Relaxed surfaces of SnLiTe2 (R-3m)

Miller indices refer to the conventional cell with roughly a = 4.3 Å, c = 20.8 Å. A slab's termination, or an adsorbate's site, needn't be the most stable one. Unless it was free, the lattice is the bulk crystal's, which may come from another functional.

A (10-14) slab (5 Li, 5 Sn and 10 Te atoms), relaxed in r2SCAN+rVV10:
20
Lattice="4.223 0 0 0 8.5474 0 0 0 26.3716" pbc="T T F"
Te 0 0.083 7.061
Te 0 4.473 7.15
Li 2.111 6.538 7.263
Sn 2.111 2.182 7.351
Li 0 0.097 9.922
Sn 0 4.421 10.15
Te 2.111 6.584 10.161
Te 2.111 2.197 10.253
Te 0 0.1 13.125
Li 2.111 2.187 13.186
Te 0 4.275 13.246
Sn 2.111 6.461 13.186
Te 2.111 2.177 16.119
Te 2.111 6.338 16.211
Sn 0 8.501 16.221
Li 0 4.278 16.45
Sn 2.111 2.192 19.02
Li 2.111 6.384 19.108
Te 0 8.448 19.221
Te 0 4.292 19.311

A (10-17) slab (14 Li, 14 Sn and 28 Te atoms), relaxed in r2SCAN+rVV10:
56
Lattice="8.4459 0 0 -2.1115 11.0499 0 0 0 30.5439" pbc="T T F"
Li -0.001 6.27 7.541
Te 6.339 4.524 7.644
Te 2.113 4.534 7.655
Sn 4.227 2.389 8.54
Sn 0.002 2.602 8.51
Te 2.041 0.366 8.703
Te 6.409 0.374 8.755
Li 2.115 9.625 9.556
Li 6.339 9.566 9.614
Te 0.011 7.585 9.943
Te 4.217 7.554 9.933
Sn 2.132 5.43 10.531
Sn 6.318 5.439 10.52
Te 0.005 3.307 11.29
Te 4.223 3.288 11.297
Li 2.093 1.161 11.456
Li 6.354 1.182 11.52
Te 2.118 10.313 12.34
Te 6.329 10.31 12.374
Sn 4.22 8.194 12.891
Sn 0.004 8.206 13.033
Te 2.123 6.115 13.584
Te 6.325 6.124 13.579
Li -0.005 4.148 14.182
Li 4.228 4.121 14.179
Te 2.101 2.065 14.604
Te 6.345 2.082 14.663
Sn 4.237 0.008 15.254
Sn 6.321 11.042 15.29
Te 0.01 8.985 15.94
Te 4.213 8.968 15.88
Li 2.117 6.902 16.362
Li 6.329 6.928 16.365
Te -0.012 4.935 16.96
Te 4.232 4.926 16.965
Sn 2.108 2.844 17.511
Sn 6.338 2.855 17.653
Te -0.006 0.737 18.204
Te 4.229 0.74 18.17
Li 4.204 9.867 19.024
Li 0.019 9.889 19.087
Te 6.335 7.762 19.247
Te 2.106 7.743 19.254
Sn -0.021 5.62 20.013
Sn 4.24 5.611 20.024
Te 2.1 3.465 20.601
Te 6.34 3.496 20.611
Li 4.219 1.484 20.93
Li -0.003 1.425 20.988
Te 0.071 10.684 21.841
Te 4.149 10.676 21.789
Sn 2.109 8.448 22.034
Sn 6.331 8.661 22.004
Te -0.001 6.516 22.888
Te 4.218 6.526 22.9
Li 2.112 4.78 23.003

A (0001) slab (4 Li, 4 Sn and 8 Te atoms), relaxed in r2SCAN+rVV10:
16
Lattice="4.223 0 0 0 7.3144 0 0 0 28.3199" pbc="T T F"
Li 0 0.007 7.79
Te 0 2.51 8.814
Te 2.111 6.045 8.838
Sn 2.111 1.24 10.5
Sn 0 4.872 10.816
Te 0 0.075 12.446
Te 2.111 3.596 12.53
Li 2.111 6.134 14.068
Li 0 2.399 14.252
Te 0 4.937 15.79
Te 2.111 1.144 15.874
Sn 2.111 3.661 17.504
Sn 0 7.293 17.82
Te 0 2.488 19.482
Te 2.111 6.023 19.506
Li 2.111 1.212 20.53

A (1 0 -1 10) slab (7 Li, 7 Sn and 14 Te atoms), relaxed in r2SCAN+rVV10 with the first 12 atoms held:
28
Lattice="4.223 0 0 0 14.0674 0 0 0 28.0262" pbc="T T F"
Li 0 5.255 11.761
Sn 2.111 12.288 11.761
Te 2.111 3.356 12.615
Te 0 10.322 12.732
Sn 0 1.39 13.586
Li 2.111 8.424 13.586
Te 0 6.525 14.44
Te 2.111 13.492 14.557
Sn 2.111 4.56 15.411
Li 0 11.593 15.411
Te 2.111 9.695 16.265
Te 0 2.594 16.382
Te 0 7.85 7.294
Sn 2.111 6.012 8.394
Te 2.111 11.066 9.027
Te 0 3.984 9.061
Sn 0 9.229 9.878
Li 2.111 2.152 10.004
Te 0 0.157 10.809
Te 2.111 7.257 10.971
Li 2.111 0.697 17.072
Sn 0 7.752 17.351
Te 0 13.078 18.089
Te 2.111 5.674 18.505
Li 0 4.068 18.639
Sn 2.111 11.104 18.796
Te 0 9.241 20.147
Li 2.111 7.596 20.375
